Relaxed structures from a DFT study of an O vacancy near the interface of amorphous Al2O3 on amorphous InGaZn4O7

They can include metastable forms and reference structures, such as a clean host or a free molecule. Learned potentials proposed many of the starting structures, and made any amorphous part.

A reaction's end (Al52Ga11HIn11O154Zn44, charge +1), relaxed in r2SCAN:
273
Lattice="11 0 0 0 11 0 0 0 25.5228" pbc="T T T"
O 2.23 0.3 0.014
Al 3.667 1.336 0.05
Zn 3.612 4.398 0.035
Zn 0.571 1.275 0.116
O 5.621 3.943 0.143
O 8.568 7.636 0.214
Al 10.698 4.56 0.327
Zn 2.266 6.943 0.398
Zn 10.543 7.885 0.389
Zn 5.14 8.64 0.388
Ga 6.719 0.454 0.504
In 7.46 5.695 0.527
O 7.046 9.675 0.602
O 3.269 8.822 0.805
Zn 8.684 2.324 1.394
O 6.08 7.132 1.416
O 3.025 5.562 1.462
O 4.014 1.879 1.707
O 10.469 1.538 1.764
O 0.957 7.592 2.043
O 6.957 1.345 2.112
O 7.844 4.041 2.051
O 10.873 4.469 2.122
In 7.796 8.358 2.143
In 5.814 3.17 2.224
Zn 4.494 6.523 2.354
Zn 1.356 5.696 2.603
Zn 2.421 8.88 2.644
Zn 10.745 10.924 2.796
O 8.937 6.741 2.947
O 9.536 9.436 2.877
Ga 3.084 0.919 3.025
Zn 0.394 2.749 3.049
O 1.702 10.657 3.048
O 5.036 4.897 3.258
Zn 10.543 7.775 3.461
In 9.052 4.817 3.692
O 3.824 7.841 3.651
O 6.951 9.496 3.658
Zn 6.361 0.536 3.795
O 2.195 2.413 3.781
O 4.447 10.944 3.78
O 5.51 2.49 4.334
In 3.587 3.827 4.399
O 1.974 5.319 4.452
Zn 5.275 8.904 4.484
O 10.208 3.205 4.59
Ga 8.668 9.946 4.579
O 10.289 0.098 4.801
O 0.96 8.308 4.769
Zn 5.767 5.765 4.871
Zn 2.608 7.164 5.067
Zn 1.048 10.294 5.204
O 7.587 4.988 5.257
O 7.671 0.357 5.351
O 10.132 6.015 5.508
Zn 4.362 0.583 5.625
O 6.403 7.35 5.673
O 9.005 8.489 5.672
In 0.491 4.373 5.8
Zn 9.423 1.512 5.894
O 4.585 4.608 6.03
Ga 8.199 6.756 5.995
O 2.502 0.307 6.084
In 6.472 3.229 6.144
O 4.998 9.749 6.224
In 10.823 7.919 6.534
O 3.255 7.71 6.792
Zn 6.624 10.784 6.908
O 5.423 1.463 7.014
O 8.213 2.458 7.113
Zn 1.519 1.39 7.218
Zn 5.452 8.142 7.284
O 0.815 9.582 7.299
Zn 2.982 9.632 7.272
H 0.788 5.786 7.454
O 10.691 1.491 7.586
O 8.646 6.914 7.848
Zn 4.612 5.029 7.943
O 0.62 6.582 7.983
O 6.224 4.042 8.149
Ga 1.774 3.909 8.371
Zn 2.656 6.949 8.393
O 6.707 9.569 8.405
Zn 4.238 1.238 8.544
Zn 9.673 2.908 8.534
O 5.437 6.722 8.592
Zn 0.004 10.76 8.593
O 2.529 2.223 8.706
Zn 6.982 2.373 8.771
Zn 7.197 5.654 8.88
O 3.811 10.36 8.905
O 3.018 5.086 9.048
Zn 10.062 5.815 9.155
In 8.298 8.532 9.261
O 0.293 4.009 9.433
O 8.688 4.485 9.354
O 9.509 10.161 9.674
O 5.662 1.413 9.913
O 8.523 2.065 10.046
O 2.451 7.723 10.055
Zn 5.668 10.266 10.058
O 1.158 0.019 10.178
O 10.362 7.246 10.406
Zn 5.452 7.307 10.439
O 7.452 7.081 10.481
In 2.836 9.672 10.711
Ga 8.559 0.41 10.806
In 2.096 1.759 10.902
Ga 8.367 3.69 11.116
Ga 1.043 7.313 11.135
Zn 3.405 5.13 11.214
O 6.543 3.926 11.336
O 4.768 8.916 11.273
O 7.209 10.319 11.267
Ga 5.354 2.498 11.369
O 3.645 3.203 11.374
Zn 0.369 4.418 11.397
Zn 10.779 10.042 11.417
O 3.424 0.386 11.808
O 9.559 4.946 11.832
Zn 8.892 7.007 11.835
O 4.871 6.153 11.963
O 1.655 5.78 12.06
O 1.165 8.896 12.07
O 9.781 0.487 12.152
O 0.718 2.685 12.159
O 9.35 8.719 12.701
Zn 6.415 5.321 12.773
O 8.411 2.64 12.858
Zn 4.699 7.871 12.994
Zn 7.677 9.622 13.013
O 5.595 1.647 13.096
Ga 10.162 2.031 13.141
Al 4.084 0.552 13.409
O 7.966 6.252 13.604
Zn 10.965 8.632 13.718
Zn 9.639 5.296 13.786
O 2.966 7.547 13.861
Al 1.969 6.078 14.016
Ga 7.082 2.425 14.103
Zn 1.571 2.684 14.127
Zn 4.307 3.27 14.113
O 6.318 8.347 14.098
O 2.712 4.432 14.204
O 0.173 6.693 14.197
O 3.191 1.674 14.327
O 6.17 4.084 14.331
O 4.198 9.996 14.319
O 0.189 1.255 14.405
O 10.477 3.724 14.374
O 7.165 10.682 14.585
Al 2.832 8.927 14.938
O 1.216 9.637 14.855
Al 7.553 7.339 14.972
Al 5.759 9.781 15.25
Al 0.344 0.016 15.558
O 7.785 1.905 15.75
O 9.05 7.815 15.838
O 1.768 6.006 15.944
O 9.688 10.421 15.938
Al 8.108 0.194 15.961
O 4.32 5.709 15.989
Al 0.133 6.727 16.028
Al 10.732 3.766 16.096
Al 2.92 4.466 16.127
Al 5.877 4.79 16.06
O 1.47 3.259 16.241
O 4.585 3.266 16.166
O 6.797 6.387 16.221
O 5.307 0.162 16.55
O 10.079 5.41 16.564
O 3.179 8.411 16.58
O 6.389 8.915 16.681
O 7.376 4.16 16.987
Al 9.72 8.972 16.967
O 0.869 0.542 17.072
Al 4.823 1.791 17.099
O 0.318 8.191 17.069
O 9.832 2.859 17.241
Al 3.521 6.508 17.405
Al 1.601 2.002 17.518
Al 7.945 2.529 17.523
Al 8.543 5.363 17.536
O 7.729 0.04 17.717
Al 6.427 7.464 17.783
Al 1.912 8.651 17.823
O 3.269 1.536 17.926
O 3.043 4.748 17.909
Al 6.079 10.254 17.966
O 6.155 2.326 18.201
O 5.033 6.551 18.423
O 7.785 6.603 18.559
O 2.426 7.203 18.625
O 9.47 9.441 18.667
O 2.215 10.037 18.832
O 1.085 2.945 18.919
O 8.773 1.909 19.111
Al 10.19 3.07 19.103
O 9.182 4.581 19.091
O 5.98 8.823 19.06
Al 8.937 0.147 19.24
Al 3.323 0.347 19.238
O 5.082 0.124 19.321
Al 2.504 4.183 19.459
Al 5.742 3.093 19.716
O 3.936 3.103 20.077
O 6.461 4.686 20.056
O 1.147 5.286 20.082
Al 8.193 5.627 20.143
Al 5.202 5.929 20.067
O 0.731 8.404 20.145
Al 10.005 8.514 20.06
O 10.688 0.242 20.266
Al 2.029 6.96 20.333
Al 1.196 10.135 20.418
O 9.335 7.005 20.46
O 3.581 5.58 20.63
Al 5.04 8.649 20.555
O 7.764 10.794 20.567
Al 6.107 0.335 20.843
O 2.46 0.424 20.793
O 10.537 3.01 20.956
O 3.314 8.343 20.979
O 5.889 2.053 21.141
O 5.87 7.165 21.168
Al 0.594 4.332 21.424
Al 10.763 1.407 21.676
O 9.545 9.181 21.663
O 5.318 9.976 21.665
Al 4.222 2.611 21.821
O 2.214 3.726 22.048
O 8.411 5.527 22.011
O 1.849 6.638 22.146
Al 9.059 7.276 22.191
Al 8.408 10.454 22.244
O 0.983 10.045 22.359
O 9.265 1.086 22.543
Al 3.305 5.332 22.494
Al 2.374 0.293 22.586
O 3.974 1.135 22.787
O 4.714 4.06 22.781
Al 2.987 8.064 22.754
O 6.86 0.303 23.018
O 1.087 1.587 22.966
O 10.824 4.795 22.965
Al 5.985 7.224 23.045
O 7.662 7.909 23.012
O 4.228 6.824 23.146
Al 9.001 4.54 23.303
O 10.46 7.48 23.293
O 7.58 3.35 23.354
Al 10.639 9.301 23.368
Al 5.101 10.555 23.393
Al 7.926 1.637 23.547
O 3.287 9.829 23.504
Al 0.85 6.34 23.663
Al 1.689 3.249 23.785
Al 6.06 4.182 23.91
O 8.98 9.905 23.926
O 2.314 5.076 24.088
O 6.534 5.848 24.113
O 5.79 8.847 24.099
O 1.973 7.845 24.254
Al 7.73 8.827 24.576
O 3.082 2.735 24.771
Al 2.167 9.548 25.033
O 5.1 0.394 25.105
O 0.436 3.144 25.108
O 9.088 4.689 25.093
O 0.333 9.541 25.085
O 8.054 1.477 25.275
O 0.361 6.123 25.424

A reaction's end (Al52Ga11HIn11O154Zn44, charge +1), relaxed in HSE06:
273
Lattice="11 0 0 0 11 0 0 0 25.5228" pbc="T T T"
O 2.199 0.304 0.019
Al 3.634 1.342 0.039
Zn 3.591 4.37 0.038
O 5.536 3.865 0.144
Zn 0.582 1.337 0.162
O 8.591 7.774 0.165
Al 10.702 4.593 0.328
Zn 2.308 6.913 0.291
Zn 5.104 8.655 0.343
Zn 10.55 7.911 0.413
Ga 6.672 0.497 0.472
In 7.602 5.851 0.635
O 7.025 9.732 0.557
O 3.213 8.81 0.763
Zn 8.669 2.28 1.393
O 3.017 5.593 1.441
O 6.029 7.224 1.386
O 3.972 1.874 1.699
O 10.474 1.557 1.828
O 7.829 3.956 2.04
O 6.903 1.341 2.092
O 10.883 4.485 2.118
O 0.867 7.602 2.117
In 7.757 8.458 2.094
In 5.799 3.187 2.198
Zn 4.492 6.553 2.34
O 8.635 6.58 2.534
Zn 1.369 5.719 2.559
Zn 2.379 8.88 2.584
Zn 10.713 10.897 2.781
Ga 3.066 0.947 3.031
O 9.539 9.363 2.955
Zn 0.361 2.808 3.148
O 1.687 10.666 3.057
O 4.992 4.91 3.238
Zn 10.502 7.714 3.545
In 8.939 4.83 3.622
O 3.803 7.897 3.621
O 6.959 9.565 3.636
O 4.408 0.009 3.838
Zn 6.313 0.621 3.824
O 2.198 2.434 3.814
O 5.546 2.56 4.314
In 3.579 3.843 4.41
Zn 5.295 8.922 4.446
O 1.989 5.405 4.461
Ga 8.638 10.003 4.593
O 10.264 3.428 4.707
O 10.275 0.158 4.789
Zn 5.772 5.715 4.853
O 0.934 8.37 4.897
O 9.945 6.33 5
Zn 2.624 7.298 5.077
Zn 1.047 10.333 5.114
O 7.591 5 5.283
O 7.658 0.416 5.353
O 6.356 7.358 5.587
Zn 4.258 0.46 5.718
In 0.369 4.891 5.705
O 8.922 8.638 5.798
Ga 8.134 6.861 5.914
Zn 9.419 1.506 5.96
O 4.571 4.606 6.032
O 2.405 0.21 6.196
In 6.45 3.199 6.162
O 5.066 9.725 6.2
In 10.739 7.968 6.618
H 1.586 3.655 6.88
O 3.248 7.704 6.851
Zn 6.62 10.784 6.907
O 5.368 1.45 6.999
O 8.193 2.448 7.143
Zn 1.524 1.395 7.315
Zn 5.342 8.13 7.257
O 0.547 6.138 7.399
Zn 2.782 9.552 7.444
O 10.684 1.455 7.643
O 0.75 9.453 7.56
O 8.746 6.908 7.735
Zn 4.65 5.101 7.925
O 6.224 4.031 8.144
Zn 2.315 6.79 8.241
O 6.727 9.616 8.447
O 5.569 6.724 8.544
Zn 4.271 1.183 8.584
Zn 9.672 2.86 8.574
Ga 1.893 3.837 8.553
Zn 10.958 10.766 8.707
O 2.551 2.133 8.845
Zn 6.989 2.388 8.809
Zn 7.261 5.615 8.851
O 3.804 10.322 8.922
Zn 10.189 5.732 8.961
O 3.073 5.1 9.062
In 8.3 8.5 9.155
O 0.336 3.997 9.439
O 8.741 4.47 9.354
O 9.449 10.118 9.739
O 5.686 1.408 9.935
O 2.352 7.727 9.864
O 8.536 2.048 10.092
Zn 5.688 10.231 10.111
O 10.435 7.125 10.27
O 1.154 10.987 10.262
O 7.511 7.084 10.425
Zn 5.497 7.258 10.408
In 2.827 9.61 10.693
Ga 8.53 0.389 10.863
In 2.129 1.683 11.015
Ga 8.396 3.682 11.132
Ga 1.073 7.265 11.068
O 4.741 8.835 11.235
Zn 3.449 5.095 11.28
Ga 5.385 2.473 11.399
O 3.672 3.168 11.415
O 6.575 3.901 11.358
Zn 0.378 4.408 11.417
Zn 10.756 9.979 11.447
O 7.144 10.398 11.399
Zn 8.961 6.961 11.747
O 3.48 0.308 11.817
O 9.573 4.941 11.855
O 1.691 5.769 12.048
O 4.924 6.138 11.961
O 1.185 8.819 12.038
O 9.778 0.45 12.185
O 0.716 2.666 12.165
O 9.402 8.664 12.652
Zn 6.452 5.3 12.8
O 8.441 2.641 12.892
Zn 4.724 7.859 12.991
Zn 7.734 9.58 13.046
O 5.613 1.644 13.133
Ga 10.176 1.996 13.15
Al 4.112 0.53 13.42
O 7.985 6.249 13.618
Zn 0.015 8.578 13.71
Zn 9.649 5.292 13.816
O 2.997 7.541 13.883
Al 2.003 6.076 14.048
Ga 7.106 2.42 14.128
Zn 4.314 3.243 14.139
O 6.335 8.336 14.111
Zn 1.561 2.698 14.165
O 2.732 4.434 14.226
O 0.215 6.67 14.232
O 3.176 1.665 14.27
O 4.223 9.99 14.345
O 0.194 1.25 14.426
O 10.519 3.733 14.398
O 6.182 4.068 14.355
O 7.205 10.652 14.618
O 1.235 9.632 14.845
Al 7.559 7.324 14.987
Al 2.851 8.923 14.956
Al 5.786 9.773 15.267
Al 0.366 0.006 15.567
O 7.799 1.893 15.774
O 9.042 7.83 15.843
Al 8.125 0.185 15.991
O 4.34 5.692 16.016
O 1.809 6.004 15.981
O 9.712 10.424 15.963
Al 10.756 3.779 16.117
Al 5.894 4.782 16.074
Al 0.179 6.714 16.059
O 4.588 3.244 16.18
Al 2.95 4.452 16.155
O 6.804 6.38 16.238
O 1.491 3.263 16.261
O 5.329 0.165 16.564
O 10.097 5.421 16.585
O 3.179 8.409 16.596
O 6.373 8.904 16.703
O 7.395 4.161 16.987
Al 9.73 8.967 16.972
O 0.908 0.546 17.066
Al 4.843 1.783 17.133
O 0.329 8.189 17.072
O 9.848 2.88 17.252
Al 3.52 6.498 17.419
Al 1.618 2.005 17.536
Al 7.964 2.54 17.534
Al 8.551 5.365 17.55
O 7.738 0.019 17.733
Al 6.425 7.461 17.8
Al 1.919 8.648 17.838
O 3.284 1.538 17.949
O 3.064 4.738 17.934
Al 6.087 10.247 17.981
O 6.172 2.343 18.217
O 5.029 6.56 18.443
O 7.786 6.601 18.568
O 2.423 7.196 18.631
O 9.485 9.436 18.669
O 2.218 10.035 18.84
O 1.095 2.949 18.927
O 8.793 1.903 19.096
Al 10.2 3.077 19.108
O 9.175 4.579 19.102
O 5.987 8.823 19.079
Al 8.945 0.143 19.24
Al 3.329 0.338 19.248
O 5.09 0.135 19.319
Al 2.512 4.186 19.483
Al 5.745 3.108 19.727
O 3.947 3.118 20.107
O 6.459 4.699 20.063
O 1.15 5.292 20.079
Al 5.199 5.939 20.086
O 0.737 8.411 20.148
Al 10.011 8.51 20.061
Al 8.189 5.631 20.153
O 10.681 0.253 20.262
Al 2.038 6.957 20.337
Al 1.185 10.145 20.42
O 9.337 7.004 20.463
O 3.581 5.586 20.645
Al 5.051 8.649 20.571
O 7.76 10.811 20.556
O 2.451 0.424 20.786
Al 6.109 0.351 20.847
O 10.544 3.029 20.948
O 3.323 8.338 20.977
O 5.905 2.071 21.148
O 5.864 7.166 21.195
Al 0.585 4.357 21.425
O 9.528 9.19 21.644
Al 10.758 1.425 21.665
O 5.304 9.998 21.654
Al 4.258 2.636 21.846
O 8.388 5.553 22.022
O 2.201 3.762 22.057
O 1.848 6.638 22.141
Al 9.038 7.302 22.185
Al 8.416 10.493 22.22
O 0.958 10.077 22.355
O 9.247 1.13 22.516
Al 3.297 5.34 22.509
Al 2.359 0.32 22.573
Al 2.989 8.072 22.741
O 3.964 1.153 22.774
O 4.723 4.082 22.82
O 1.076 1.614 22.941
O 6.85 0.329 22.997
O 10.806 4.817 22.964
O 7.647 7.929 23.012
Al 5.986 7.223 23.08
O 4.222 6.833 23.169
Al 8.976 4.588 23.332
O 10.445 7.497 23.271
O 7.577 3.386 23.393
Al 10.627 9.314 23.36
Al 5.08 10.576 23.374
Al 7.915 1.666 23.533
O 3.265 9.853 23.486
Al 0.823 6.361 23.641
Al 1.654 3.267 23.771
O 8.979 9.954 23.885
Al 6.063 4.219 23.984
O 2.303 5.099 24.1
O 5.77 8.88 24.071
O 6.543 5.881 24.214
O 1.943 7.875 24.206
Al 7.721 8.895 24.541
O 3.01 2.725 24.772
Al 2.132 9.566 24.999
O 5.062 0.412 25.082
O 0.398 3.167 25.095
O 9.096 4.758 25.112
O 0.312 9.548 25.075
O 8.041 1.48 25.257
O 0.372 6.157 25.422

A reaction's end (Al52Ga11HIn11O154Zn44, charge +1), relaxed in HSE06:
273
Lattice="11 0 0 0 11 0 0 0 25.5228" pbc="T T T"
O 2.192 0.315 0
Al 3.63 1.349 0.045
Zn 3.574 4.411 0.029
Zn 0.563 1.329 0.183
O 5.565 3.948 0.16
O 8.537 7.69 0.204
Al 10.679 4.58 0.325
Zn 2.225 6.968 0.382
Zn 10.513 7.9 0.376
Zn 5.11 8.657 0.367
Ga 6.673 0.496 0.494
In 7.475 5.757 0.56
O 7.015 9.722 0.599
O 3.227 8.833 0.772
Zn 8.649 2.345 1.412
O 6.047 7.17 1.408
O 2.982 5.592 1.455
O 3.985 1.897 1.702
O 10.443 1.577 1.826
O 6.873 1.389 2.119
O 7.787 4.051 2.064
O 10.833 4.485 2.12
O 0.889 7.618 2.064
In 7.767 8.41 2.125
In 5.747 3.211 2.243
Zn 4.449 6.57 2.333
Zn 1.31 5.722 2.584
Zn 2.359 8.935 2.586
O 8.835 6.725 2.83
Zn 10.746 10.938 2.831
O 9.492 9.469 2.922
Ga 3.063 0.975 3.047
O 1.7 10.709 3.03
Zn 0.354 2.802 3.148
O 4.965 4.948 3.262
Zn 10.451 7.758 3.485
O 3.772 7.906 3.609
Zn 6.346 0.436 3.724
In 9.034 4.83 3.678
O 6.921 9.47 3.674
O 4.437 0.023 3.808
O 2.191 2.47 3.788
In 3.503 3.932 4.426
O 5.328 2.682 4.465
O 1.902 5.398 4.462
Zn 5.244 8.876 4.49
Ga 8.664 10.001 4.611
O 10.235 3.316 4.701
O 10.283 0.142 4.825
Zn 5.862 5.694 4.816
O 0.859 8.367 4.796
Zn 2.498 7.309 4.992
O 7.559 4.857 5.243
O 7.6 0.408 5.294
O 9.976 6.125 5.285
Zn 1 10.31 5.325
O 6.441 7.305 5.633
Zn 4.326 0.565 5.664
O 8.995 8.596 5.757
Zn 9.574 1.604 5.914
In 0.473 4.649 5.948
Ga 8.227 6.818 5.945
O 2.474 0.321 6.144
In 6.641 3.049 6.101
O 4.29 5.067 6.093
H 3.853 5.941 6.23
O 4.96 9.685 6.234
In 10.797 7.887 6.596
O 3.276 7.563 6.754
Zn 6.617 10.744 6.887
O 5.45 1.41 7.017
Zn 1.593 1.662 7.111
O 8.287 2.361 7.166
Zn 5.499 8.091 7.291
O 0.878 9.487 7.346
Zn 3.012 9.564 7.303
O 10.78 1.456 7.604
O 0.579 6.21 7.556
O 8.708 6.915 7.79
O 6.258 3.996 7.98
Zn 4.681 4.972 8.161
Zn 2.351 6.827 8.267
Ga 1.807 3.898 8.391
O 6.752 9.524 8.378
Zn 4.265 1.206 8.566
Zn 9.759 2.832 8.6
O 5.569 6.669 8.596
Zn 0.117 10.764 8.591
O 2.594 2.215 8.787
Zn 7.025 2.4 8.804
Zn 7.306 5.651 8.804
O 3.876 10.318 8.906
Zn 10.2 5.734 9.004
O 3.03 5.084 9.096
In 8.363 8.521 9.222
O 8.729 4.462 9.334
O 0.339 3.96 9.474
O 9.559 10.146 9.648
O 5.707 1.423 9.914
O 2.376 7.758 9.884
O 8.567 2.052 10.076
Zn 5.705 10.227 10.054
O 1.211 0 10.209
O 10.433 7.154 10.301
Zn 5.539 7.272 10.444
O 7.531 7.098 10.453
In 2.868 9.638 10.678
Ga 8.603 0.375 10.792
In 2.148 1.738 10.93
Ga 8.407 3.689 11.118
Ga 1.085 7.291 11.075
O 4.773 8.86 11.245
O 6.582 3.902 11.329
Zn 3.435 5.104 11.264
O 7.24 10.311 11.263
Ga 5.397 2.465 11.394
O 3.697 3.183 11.436
Zn 0.4 4.407 11.426
Zn 10.828 10.025 11.402
O 3.48 0.35 11.794
O 9.585 4.937 11.847
Zn 8.97 6.969 11.778
O 4.919 6.138 11.966
O 1.207 8.849 12.04
O 1.691 5.789 12.055
O 9.805 0.453 12.15
O 0.744 2.657 12.165
O 9.405 8.679 12.658
Zn 6.454 5.295 12.785
O 8.445 2.633 12.88
Zn 4.718 7.859 12.992
Zn 7.734 9.596 13.008
O 5.631 1.623 13.114
Ga 10.186 1.997 13.132
Al 4.108 0.539 13.403
O 7.986 6.242 13.616
Zn 0.018 8.599 13.696
Zn 9.654 5.29 13.809
O 2.994 7.546 13.885
Al 1.997 6.083 14.044
Ga 7.109 2.412 14.117
Zn 1.57 2.681 14.15
Zn 4.309 3.259 14.117
O 6.341 8.342 14.094
O 2.72 4.437 14.225
O 0.21 6.682 14.228
O 3.196 1.669 14.285
O 6.178 4.06 14.339
O 4.219 9.994 14.329
O 0.184 1.248 14.424
O 10.518 3.729 14.388
O 7.207 10.656 14.594
O 1.232 9.639 14.851
Al 7.558 7.326 14.977
Al 2.848 8.931 14.952
Al 5.786 9.774 15.244
Al 0.355 0.008 15.569
O 7.791 1.889 15.77
O 9.033 7.824 15.852
Al 8.116 0.18 15.983
O 4.33 5.694 16.008
O 1.804 6.012 15.981
O 9.702 10.421 15.965
Al 10.751 3.774 16.107
Al 2.943 4.452 16.146
Al 5.884 4.78 16.063
Al 0.169 6.719 16.053
O 4.587 3.251 16.174
O 6.793 6.38 16.223
O 1.485 3.261 16.255
O 5.328 0.167 16.549
O 10.093 5.418 16.577
O 3.174 8.416 16.594
O 6.362 8.904 16.687
O 7.387 4.16 16.981
Al 9.72 8.966 16.976
O 0.894 0.549 17.069
Al 4.836 1.784 17.116
O 0.32 8.191 17.074
O 9.839 2.883 17.248
Al 3.505 6.5 17.407
Al 1.611 2.007 17.531
Al 7.955 2.538 17.526
Al 8.549 5.36 17.543
O 7.728 0.012 17.73
Al 6.416 7.456 17.784
Al 1.91 8.65 17.832
O 3.277 1.534 17.938
O 3.052 4.739 17.927
Al 6.075 10.241 17.963
O 6.162 2.336 18.213
O 5.018 6.562 18.431
O 7.776 6.595 18.558
O 2.413 7.199 18.629
O 9.477 9.438 18.676
O 2.203 10.034 18.84
O 1.086 2.948 18.925
O 8.784 1.899 19.091
Al 10.191 3.074 19.103
O 9.17 4.58 19.101
O 5.981 8.822 19.068
Al 8.933 0.141 19.241
Al 3.316 0.337 19.241
O 5.075 0.121 19.311
Al 2.5 4.188 19.474
Al 5.732 3.104 19.722
O 3.933 3.114 20.094
O 6.446 4.696 20.06
O 1.139 5.289 20.084
Al 8.179 5.633 20.144
Al 5.188 5.939 20.072
Al 10 8.519 20.073
O 0.725 8.408 20.159
O 10.674 0.244 20.273
Al 2.026 6.959 20.336
Al 1.182 10.141 20.424
O 9.31 7.018 20.465
O 3.571 5.585 20.638
Al 5.041 8.653 20.559
O 7.757 10.812 20.571
Al 6.097 0.343 20.826
O 2.451 0.421 20.79
O 10.53 3.016 20.949
O 3.315 8.342 20.979
O 5.882 2.057 21.14
O 5.857 7.168 21.179
Al 0.578 4.34 21.424
Al 10.749 1.415 21.674
O 9.526 9.191 21.666
O 5.312 9.993 21.659
Al 4.228 2.623 21.831
O 2.197 3.747 22.05
O 8.391 5.539 22.015
O 1.84 6.641 22.142
Al 9.034 7.289 22.192
Al 8.399 10.48 22.244
O 0.96 10.069 22.362
O 9.249 1.11 22.548
Al 3.286 5.337 22.497
Al 2.354 0.313 22.579
Al 2.981 8.067 22.746
O 3.958 1.147 22.784
O 4.703 4.067 22.802
O 1.074 1.61 22.945
O 6.849 0.319 23.032
O 10.801 4.801 22.965
O 7.641 7.919 23.018
Al 5.973 7.226 23.054
O 4.217 6.827 23.154
Al 8.973 4.566 23.318
O 10.44 7.486 23.283
O 7.564 3.368 23.384
Al 10.619 9.307 23.359
Al 5.08 10.578 23.381
O 3.268 9.844 23.49
Al 7.913 1.653 23.558
Al 0.832 6.35 23.651
Al 1.657 3.261 23.776
Al 6.041 4.2 23.947
O 8.963 9.925 23.918
O 2.289 5.09 24.086
O 6.525 5.863 24.148
O 5.773 8.867 24.091
O 1.95 7.859 24.228
Al 7.7 8.863 24.564
O 3.031 2.743 24.778
Al 2.134 9.566 24.999
O 5.063 0.414 25.099
O 0.404 3.163 25.105
O 9.067 4.726 25.108
O 0.308 9.537 25.071
O 8.026 1.499 25.29
O 0.343 6.142 25.418
